Relaxed structures from a DFT study of a free-standing 0.46 nm diameter [110] nanowire of CoAl (Pm-3m); 6 atoms per repeat

They can include metastable forms, forms that only their symmetry keeps from distorting, and reference structures, such as a clean host or a free molecule. Many lattices were held, and may come from another functional.

A wire (3 Al and 3 Co atoms), relaxed in PBEsol:
6
Lattice="3.9926 0 0 0 15.4 0 0 -7.7 13.3368" pbc="T F F"
Al 1.996 3.734 4.956
Co 0 3.192 6.021
Al 0 5.508 6.458
Co 1.996 4.622 7.137
Al 1.996 2.354 7.293
Co 0 3.689 8.145

A wire (3 Al and 3 Co atoms, net moment 2.8 μB), relaxed in PBEsol:
6
Lattice="3.9926 0 0 0 15.4 0 0 -7.7 13.3368" pbc="T F F"
Al 1.996 3.738 4.978
Co 0 3.179 6.066
Al 0 5.548 6.396
Al 1.996 2.258 7.2
Co 1.996 4.569 7.229
Co 0 3.809 8.141
